Relaxed surfaces of RbY3O5 (Pnma)

Miller indices refer to the conventional cell with roughly a = 10.1 Å, b = 3.5 Å, c = 17.5 Å. A slab's termination, or an adsorbate's site, needn't be the most stable one. Unless it was free, the lattice is the bulk crystal's, which may come from another functional.

A (001) slab with H2O added as an adsorbate (2 H, 41 O, 8 Rb and 24 Y atoms), relaxed in r2SCAN with the first 22 atoms held:
75
Lattice="6.9288 0 0 0 10.1623 0 0 0 32.6489" pbc="T T F"
O 0.854 4.774 6.959
O 4.33 4.773 6.958
O 2.593 7.964 7.096
O 6.057 7.987 7.124
Y 0.856 6.9 7.517
Y 4.327 6.899 7.517
Y 2.593 3.6 7.659
Y 6.057 3.59 7.659
O 0.865 2.296 8.508
O 4.318 2.296 8.508
Rb 2.585 10.052 8.841
Rb 6.05 10.073 8.879
O 2.594 4.487 9.613
O 6.057 4.486 9.609
O 0.86 7.217 9.718
O 4.322 7.219 9.719
Y 0.861 3.248 10.55
Y 4.323 3.248 10.55
Y 2.591 6.425 10.834
Y 6.055 6.426 10.832
O 2.592 2.382 11.665
O 6.057 2.38 11.662
O 0.86 5.055 12.095
O 4.325 5.055 12.095
O 2.592 7.682 12.63
O 6.056 7.682 12.63
Rb 0.87 0.151 13.13
Rb 4.332 0.151 13.13
Y 2.592 3.774 13.511
Y 6.056 3.769 13.512
Y 0.859 6.809 13.854
Y 4.324 6.808 13.855
O 0.861 2.944 14.485
O 4.322 2.944 14.485
O 2.591 5.611 14.656
O 6.056 5.608 14.654
O 2.593 0.515 15.501
O 6.057 0.532 15.491
O 0.86 8.023 15.664
O 4.322 8.022 15.666
Y 0.862 1.728 16.288
Y 4.323 1.727 16.29
Y 2.591 8.84 16.646
Y 6.055 8.856 16.636
Rb 0.856 5.233 17.031
Rb 4.346 5.232 17.041
O 2.592 2.6 17.517
O 6.058 2.603 17.502
O 0.874 10.138 18.061
O 4.312 10.138 18.058
O 2.588 7.449 18.522
O 6.057 7.514 18.476
Y 2.593 1.295 19.283
Y 6.06 1.394 19.315
Y 0.849 8.332 19.616
Y 4.331 8.33 19.615
O 0.894 2.107 20.438
O 4.297 2.098 20.432
O 6.057 9.628 20.54
O 2.591 9.551 20.573
Rb 2.5 5.002 20.989
O 0.817 7.431 21.688
O 4.357 7.44 21.675
Y 2.592 8.612 22.52
Y 6.059 8.771 22.474
Y 0.894 1.81 22.604
Y 4.307 1.79 22.593
O 2.61 2.973 23.129
Rb 5.862 5.359 23.093
O 6.059 2.744 23.172
O 0.893 9.892 23.219
O 4.291 9.88 23.229
H 2.759 4.308 23.708
O 2.904 5.321 23.981
H 2.79 5.334 24.935

A (001) slab with H2O added as an adsorbate (2 H, 41 O, 8 Rb and 24 Y atoms), relaxed in r2SCAN with the first 22 atoms held:
75
Lattice="6.9288 0 0 0 10.1623 0 0 0 32.6489" pbc="T T F"
O 0.854 4.774 6.959
O 4.33 4.773 6.958
O 2.593 7.964 7.096
O 6.057 7.987 7.124
Y 0.856 6.9 7.517
Y 4.327 6.899 7.517
Y 2.593 3.6 7.659
Y 6.057 3.59 7.659
O 0.865 2.296 8.508
O 4.318 2.296 8.508
Rb 2.585 10.052 8.841
Rb 6.05 10.073 8.879
O 2.594 4.487 9.613
O 6.057 4.486 9.609
O 0.86 7.217 9.718
O 4.322 7.219 9.719
Y 0.861 3.248 10.55
Y 4.323 3.248 10.55
Y 2.591 6.425 10.834
Y 6.055 6.426 10.832
O 2.592 2.382 11.665
O 6.057 2.38 11.662
O 0.859 5.053 12.096
O 4.325 5.055 12.093
O 2.591 7.673 12.642
O 6.057 7.673 12.64
Rb 0.869 0.144 13.115
Rb 4.334 0.143 13.109
Y 2.591 3.772 13.503
Y 6.058 3.774 13.501
Y 0.859 6.8 13.875
Y 4.324 6.806 13.872
O 4.325 2.921 14.446
O 0.858 2.922 14.455
O 2.594 5.598 14.666
O 6.054 5.599 14.666
O 2.589 0.505 15.483
O 6.059 0.499 15.497
O 0.858 7.985 15.706
O 4.322 7.994 15.705
Y 4.323 1.722 16.245
Y 0.862 1.723 16.26
Y 2.585 8.847 16.661
Y 6.059 8.835 16.672
Rb 0.884 5.215 17.102
Rb 4.325 5.226 17.06
O 2.603 2.613 17.447
O 6.046 2.622 17.46
O 0.853 10.139 18.062
O 4.327 10.147 18.077
O 2.597 7.597 18.563
O 6.046 7.613 18.596
Y 6.053 1.316 19.204
Y 2.61 1.388 19.256
Y 0.885 8.367 19.717
Y 4.292 8.391 19.68
O 0.832 2.113 20.262
O 4.362 2.04 20.361
O 2.541 9.677 20.813
O 6.118 9.686 20.89
Rb 5.732 4.5 21.139
O 4.392 7.201 21.542
O 0.825 7.275 21.628
Y 0.876 1.162 22.229
Y 4.338 1.199 22.456
Y 5.999 8.26 22.567
Y 2.663 8.014 22.718
O 6.149 2.214 22.997
O 2.539 2.06 23.12
O 4.317 9.349 23.388
O 0.863 9.367 23.591
Rb 1.346 4.126 24.264
O 2.546 6.615 24.416
H 0.964 9.671 24.497
H 2.967 6.871 25.239

A (001) slab with H2O added as an adsorbate (2 H, 41 O, 8 Rb and 24 Y atoms), relaxed in r2SCAN with the first 22 atoms held:
75
Lattice="6.9288 0 0 0 10.1623 0 0 0 32.6489" pbc="T T F"
O 0.854 4.774 6.959
O 4.33 4.773 6.958
O 2.593 7.964 7.096
O 6.057 7.987 7.124
Y 0.856 6.9 7.517
Y 4.327 6.899 7.517
Y 2.593 3.6 7.659
Y 6.057 3.59 7.659
O 0.865 2.296 8.508
O 4.318 2.296 8.508
Rb 2.585 10.052 8.841
Rb 6.05 10.073 8.879
O 2.594 4.487 9.613
O 6.057 4.486 9.609
O 0.86 7.217 9.718
O 4.322 7.219 9.719
Y 0.861 3.248 10.55
Y 4.323 3.248 10.55
Y 2.591 6.425 10.834
Y 6.055 6.426 10.832
O 2.592 2.382 11.665
O 6.057 2.38 11.662
O 0.86 5.055 12.094
O 4.324 5.054 12.095
O 2.591 7.684 12.631
O 6.056 7.685 12.629
Rb 0.874 0.15 13.13
Rb 4.335 0.152 13.136
Y 2.592 3.774 13.51
Y 6.055 3.766 13.512
Y 0.86 6.816 13.857
Y 4.324 6.811 13.852
O 0.862 2.941 14.484
O 4.32 2.942 14.489
O 6.058 5.608 14.648
O 2.591 5.612 14.652
O 2.595 0.506 15.51
O 6.056 0.527 15.497
O 0.862 8.016 15.681
O 4.327 8.013 15.67
Y 0.864 1.723 16.285
Y 4.321 1.725 16.298
Y 2.603 8.831 16.658
Y 6.051 8.853 16.655
Rb 0.841 5.235 17.002
Rb 4.358 5.24 17.018
O 2.585 2.61 17.525
O 6.064 2.608 17.49
O 0.876 10.121 18.057
O 4.311 10.137 18.06
O 2.591 7.429 18.549
O 6.057 7.525 18.505
Y 2.588 1.279 19.291
Y 6.061 1.416 19.312
Y 0.864 8.378 19.601
Y 4.327 8.342 19.692
O 0.889 2.183 20.411
O 4.293 2.159 20.37
Rb 2.499 4.782 20.511
O 2.576 9.556 20.527
O 6.074 9.636 20.517
O 0.806 7.472 21.727
O 4.369 7.655 21.824
H 1.039 6.925 22.495
Y 6.036 9.007 22.54
Y 4.31 2.083 22.552
Y 0.842 2.204 22.613
Y 2.643 8.913 22.684
O 2.638 3.285 22.955
O 0.868 0.074 23.097
O 4.348 0.018 23.245
O 5.98 3.15 23.154
Rb 4.306 5.441 23.837
O 2.158 7.272 24.115
H 1.764 7.266 24.986

A (001) slab with H2O added as an adsorbate (2 H, 41 O, 8 Rb and 24 Y atoms), relaxed in r2SCAN with the first 22 atoms held:
75
Lattice="6.9288 0 0 0 10.1623 0 0 0 32.6489" pbc="T T F"
O 0.854 4.774 6.959
O 4.33 4.773 6.958
O 2.593 7.964 7.096
O 6.057 7.987 7.124
Y 0.856 6.9 7.517
Y 4.327 6.899 7.517
Y 2.593 3.6 7.659
Y 6.057 3.59 7.659
O 0.865 2.296 8.508
O 4.318 2.296 8.508
Rb 2.585 10.052 8.841
Rb 6.05 10.073 8.879
O 2.594 4.487 9.613
O 6.057 4.486 9.609
O 0.86 7.217 9.718
O 4.322 7.219 9.719
Y 0.861 3.248 10.55
Y 4.323 3.248 10.55
Y 2.591 6.425 10.834
Y 6.055 6.426 10.832
O 2.592 2.382 11.665
O 6.057 2.38 11.662
O 0.86 5.054 12.095
O 4.325 5.052 12.097
O 2.593 7.68 12.631
O 6.055 7.68 12.628
Rb 0.87 0.156 13.132
Rb 4.335 0.152 13.129
Y 2.592 3.78 13.511
Y 6.056 3.775 13.51
Y 0.858 6.811 13.853
Y 4.325 6.807 13.86
O 0.861 2.954 14.487
O 4.322 2.953 14.485
O 2.59 5.614 14.662
O 6.058 5.609 14.659
O 2.593 0.54 15.504
O 6.057 0.554 15.496
O 0.856 8.038 15.648
O 4.329 8.034 15.656
Y 0.861 1.745 16.29
Y 4.323 1.744 16.286
Y 2.591 8.847 16.623
Y 6.058 8.871 16.643
Rb 0.857 5.255 17.045
Rb 4.338 5.234 17.09
O 2.59 2.599 17.526
O 6.057 2.605 17.527
O 0.854 10.121 18.064
O 4.336 10.125 18.068
O 2.586 7.519 18.478
O 6.068 7.579 18.489
Y 2.598 1.228 19.243
Y 6.045 1.327 19.278
Y 4.31 8.237 19.641
Y 0.881 8.271 19.647
O 0.884 1.917 20.404
O 4.287 1.961 20.411
O 2.621 9.539 20.792
O 6.05 9.565 20.904
Rb 1.978 4.44 21.184
O 0.825 6.975 21.382
O 4.373 6.961 21.379
Y 4.334 0.716 22.297
Y 0.805 0.777 22.339
Y 6.07 7.967 22.53
Rb 5.092 4.244 22.568
Y 2.618 7.747 22.676
O 6.017 1.707 23.027
O 2.605 1.956 23.129
O 0.894 8.999 23.326
O 4.319 8.984 23.338
O 2.837 5.754 23.662
H 2.587 2.146 24.071
H 2.529 5.506 24.536

A (001) slab (40 O, 8 Rb and 24 Y atoms), relaxed in r2SCAN with the first 22 atoms held:
72
Lattice="6.9288 0 0 0 10.1623 0 0 0 32.6489" pbc="T T F"
O 0.854 4.774 6.959
O 4.33 4.773 6.958
O 2.593 7.964 7.096
O 6.057 7.987 7.124
Y 0.856 6.9 7.517
Y 4.327 6.899 7.517
Y 2.593 3.6 7.659
Y 6.057 3.59 7.659
O 0.865 2.296 8.508
O 4.318 2.296 8.508
Rb 2.585 10.052 8.841
Rb 6.05 10.073 8.879
O 2.594 4.487 9.613
O 6.057 4.486 9.609
O 0.86 7.217 9.718
O 4.322 7.219 9.719
Y 0.861 3.248 10.55
Y 4.323 3.248 10.55
Y 2.591 6.425 10.834
Y 6.055 6.426 10.832
O 2.592 2.382 11.665
O 6.057 2.38 11.662
O 0.859 5.057 12.092
O 4.325 5.054 12.095
O 2.592 7.679 12.637
O 6.054 7.679 12.636
Rb 0.87 0.147 13.116
Rb 4.332 0.144 13.118
Y 2.593 3.772 13.506
Y 6.055 3.769 13.506
Y 0.859 6.813 13.863
Y 4.323 6.804 13.868
O 0.86 2.929 14.462
O 4.323 2.925 14.465
O 2.589 5.604 14.657
O 6.058 5.603 14.656
O 2.593 0.491 15.496
O 6.056 0.506 15.482
O 0.859 8.002 15.697
O 4.319 7.994 15.698
Y 0.862 1.713 16.262
Y 4.325 1.712 16.27
Y 2.594 8.834 16.673
Y 6.048 8.846 16.66
Rb 0.854 5.228 17.006
Rb 4.346 5.217 17.072
O 2.587 2.62 17.469
O 6.064 2.608 17.464
O 4.311 10.135 18.047
O 0.867 0.002 18.066
O 6.059 7.532 18.531
O 2.577 7.464 18.58
Y 2.602 1.367 19.266
Y 6.081 1.423 19.292
Y 0.845 8.408 19.645
Y 4.327 8.352 19.665
O 0.894 2.193 20.436
O 4.324 2.168 20.352
O 2.608 9.647 20.517
O 6.036 9.668 20.522
Rb 1.999 5.088 20.87
O 0.862 7.65 21.781
O 4.309 7.611 21.839
Y 4.344 2.043 22.517
Y 2.581 8.936 22.515
Y 6.065 8.948 22.511
Y 0.899 2.148 22.635
O 2.687 3.267 22.994
O 6.04 3.116 23.129
O 0.861 0.048 23.189
O 4.315 10.151 23.219
Rb 4.69 5.365 23.591

A (001) slab with NH3 added as an adsorbate (3 H, 1 N, 40 O, 8 Rb and 24 Y atoms), relaxed in r2SCAN with the first 22 atoms held:
76
Lattice="6.9288 0 0 0 10.1623 0 0 0 32.6489" pbc="T T F"
O 0.854 4.774 6.959
O 4.33 4.773 6.958
O 2.593 7.964 7.096
O 6.057 7.987 7.124
Y 0.856 6.9 7.517
Y 4.327 6.899 7.517
Y 2.593 3.6 7.659
Y 6.057 3.59 7.659
O 0.865 2.296 8.508
O 4.318 2.296 8.508
Rb 2.585 10.052 8.841
Rb 6.05 10.073 8.879
O 2.594 4.487 9.613
O 6.057 4.486 9.609
O 0.86 7.217 9.718
O 4.322 7.219 9.719
Y 0.861 3.248 10.55
Y 4.323 3.248 10.55
Y 2.591 6.425 10.834
Y 6.055 6.426 10.832
O 2.592 2.382 11.665
O 6.057 2.38 11.662
O 0.86 5.054 12.093
O 4.325 5.054 12.093
O 2.592 7.679 12.636
O 6.056 7.679 12.634
Rb 0.869 0.152 13.126
Rb 4.333 0.151 13.125
Y 2.592 3.779 13.506
Y 6.056 3.775 13.505
Y 0.859 6.811 13.863
Y 4.325 6.81 13.864
O 0.86 2.943 14.472
O 4.323 2.943 14.472
O 2.592 5.609 14.661
O 6.057 5.606 14.658
O 2.592 0.526 15.5
O 6.056 0.536 15.495
O 0.857 8.021 15.678
O 4.326 8.02 15.678
Y 0.861 1.738 16.274
Y 4.322 1.738 16.275
Y 2.591 8.848 16.648
Y 6.056 8.863 16.66
Rb 0.873 5.24 17.061
Rb 4.34 5.243 17.065
O 2.591 2.612 17.491
O 6.056 2.613 17.504
O 0.849 10.14 18.069
O 4.334 10.14 18.069
O 2.591 7.543 18.521
O 6.055 7.595 18.533
Y 2.592 1.284 19.238
Y 6.057 1.316 19.246
Y 0.878 8.287 19.689
Y 4.303 8.289 19.688
O 0.871 2.04 20.368
O 4.314 2.04 20.368
O 2.59 9.628 20.781
O 6.054 9.621 20.89
Rb 2.574 4.512 21.35
O 0.808 7.005 21.441
O 4.371 7.006 21.438
Rb 6.032 4.309 21.646
Y 0.835 0.871 22.313
Y 4.356 0.869 22.313
Y 6.055 8.062 22.575
Y 2.59 7.855 22.75
O 6.059 1.865 22.943
O 2.597 2.049 23.097
O 0.87 9.117 23.321
O 4.31 9.117 23.321
H 2.596 2.486 23.954
N 2.606 5.894 23.957
H 1.803 5.62 24.522
H 3.383 5.711 24.589

A (001) slab with NH3 added as an adsorbate (3 H, 1 N, 40 O, 8 Rb and 24 Y atoms), relaxed in r2SCAN with the first 22 atoms held:
76
Lattice="6.9288 0 0 0 10.1623 0 0 0 32.6489" pbc="T T F"
O 0.854 4.774 6.959
O 4.33 4.773 6.958
O 2.593 7.964 7.096
O 6.057 7.987 7.124
Y 0.856 6.9 7.517
Y 4.327 6.899 7.517
Y 2.593 3.6 7.659
Y 6.057 3.59 7.659
O 0.865 2.296 8.508
O 4.318 2.296 8.508
Rb 2.585 10.052 8.841
Rb 6.05 10.073 8.879
O 2.594 4.487 9.613
O 6.057 4.486 9.609
O 0.86 7.217 9.718
O 4.322 7.219 9.719
Y 0.861 3.248 10.55
Y 4.323 3.248 10.55
Y 2.591 6.425 10.834
Y 6.055 6.426 10.832
O 2.592 2.382 11.665
O 6.057 2.38 11.662
O 0.86 5.053 12.095
O 4.325 5.053 12.095
O 2.591 7.678 12.635
O 6.056 7.678 12.633
Rb 0.87 0.149 13.125
Rb 4.334 0.148 13.125
Y 2.592 3.776 13.507
Y 6.056 3.774 13.506
Y 0.859 6.808 13.863
Y 4.324 6.807 13.863
O 0.86 2.941 14.473
O 4.324 2.94 14.473
O 2.592 5.607 14.662
O 6.056 5.604 14.66
O 2.592 0.52 15.5
O 6.057 0.53 15.495
O 0.858 8.015 15.676
O 4.325 8.015 15.676
Y 0.861 1.732 16.274
Y 4.322 1.732 16.274
Y 2.592 8.841 16.647
Y 6.056 8.855 16.659
Rb 0.868 5.234 17.061
Rb 4.338 5.235 17.062
O 2.592 2.606 17.492
O 6.056 2.604 17.505
O 0.852 10.13 18.069
O 4.332 10.131 18.069
O 2.591 7.528 18.516
O 6.055 7.586 18.528
Y 2.593 1.276 19.241
Y 6.057 1.306 19.245
Y 0.879 8.276 19.682
Y 4.302 8.276 19.684
O 0.869 2.026 20.368
O 4.316 2.023 20.37
O 2.589 9.613 20.775
O 6.058 9.599 20.888
Rb 2.574 4.519 21.274
O 0.814 6.983 21.427
O 4.368 6.983 21.429
Rb 6.046 4.269 21.663
Y 0.836 0.843 22.309
Y 4.354 0.845 22.314
Y 6.056 8.037 22.566
Y 2.59 7.823 22.744
O 6.06 1.831 22.941
O 2.597 2.036 23.082
O 0.871 9.086 23.317
O 4.311 9.086 23.318
H 2.612 2.495 23.925
N 2.574 5.845 23.927
H 1.771 5.614 24.509
H 3.359 5.603 24.528

A (001) slab with NH3 added as an adsorbate (3 H, 1 N, 40 O, 8 Rb and 24 Y atoms), relaxed in r2SCAN with the first 22 atoms held:
76
Lattice="6.9288 0 0 0 10.1623 0 0 0 32.6489" pbc="T T F"
O 0.854 4.774 6.959
O 4.33 4.773 6.958
O 2.593 7.964 7.096
O 6.057 7.987 7.124
Y 0.856 6.9 7.517
Y 4.327 6.899 7.517
Y 2.593 3.6 7.659
Y 6.057 3.59 7.659
O 0.865 2.296 8.508
O 4.318 2.296 8.508
Rb 2.585 10.052 8.841
Rb 6.05 10.073 8.879
O 2.594 4.487 9.613
O 6.057 4.486 9.609
O 0.86 7.217 9.718
O 4.322 7.219 9.719
Y 0.861 3.248 10.55
Y 4.323 3.248 10.55
Y 2.591 6.425 10.834
Y 6.055 6.426 10.832
O 2.592 2.382 11.665
O 6.057 2.38 11.662
O 0.86 5.055 12.095
O 4.325 5.055 12.095
O 2.592 7.687 12.626
O 6.056 7.687 12.624
Rb 0.869 0.159 13.142
Rb 4.333 0.158 13.142
Y 2.591 3.774 13.515
Y 6.056 3.772 13.515
Y 0.859 6.816 13.846
Y 4.324 6.816 13.846
O 0.86 2.957 14.502
O 4.322 2.957 14.502
O 6.056 5.615 14.648
O 2.592 5.618 14.65
O 2.592 0.536 15.508
O 6.056 0.542 15.507
O 0.857 8.04 15.649
O 4.325 8.04 15.649
Y 0.861 1.736 16.31
Y 4.323 1.736 16.31
Y 2.59 8.848 16.635
Y 6.055 8.856 16.64
Rb 0.862 5.245 17.005
Rb 4.339 5.245 17.005
O 2.592 2.598 17.547
O 6.056 2.606 17.533
O 0.865 10.132 18.058
O 4.321 10.133 18.059
O 2.591 7.438 18.477
O 6.055 7.467 18.472
Y 2.592 1.282 19.314
Y 6.056 1.344 19.323
Y 0.864 8.309 19.605
Y 4.317 8.31 19.605
O 0.872 2.119 20.438
O 4.313 2.12 20.438
O 6.055 9.573 20.544
O 2.591 9.523 20.55
Rb 2.586 4.788 20.962
Rb 6.052 4.972 21.438
O 0.824 7.327 21.616
O 4.356 7.327 21.618
Y 2.59 8.534 22.549
Y 6.055 8.651 22.472
Y 0.878 1.75 22.628
Y 4.308 1.75 22.627
O 2.594 2.891 23.032
O 6.057 2.78 23.088
O 0.873 9.792 23.214
O 4.309 9.791 23.214
H 2.651 5.791 24.215
N 2.605 6.765 24.508
H 1.777 6.84 25.091
H 3.393 6.908 25.131
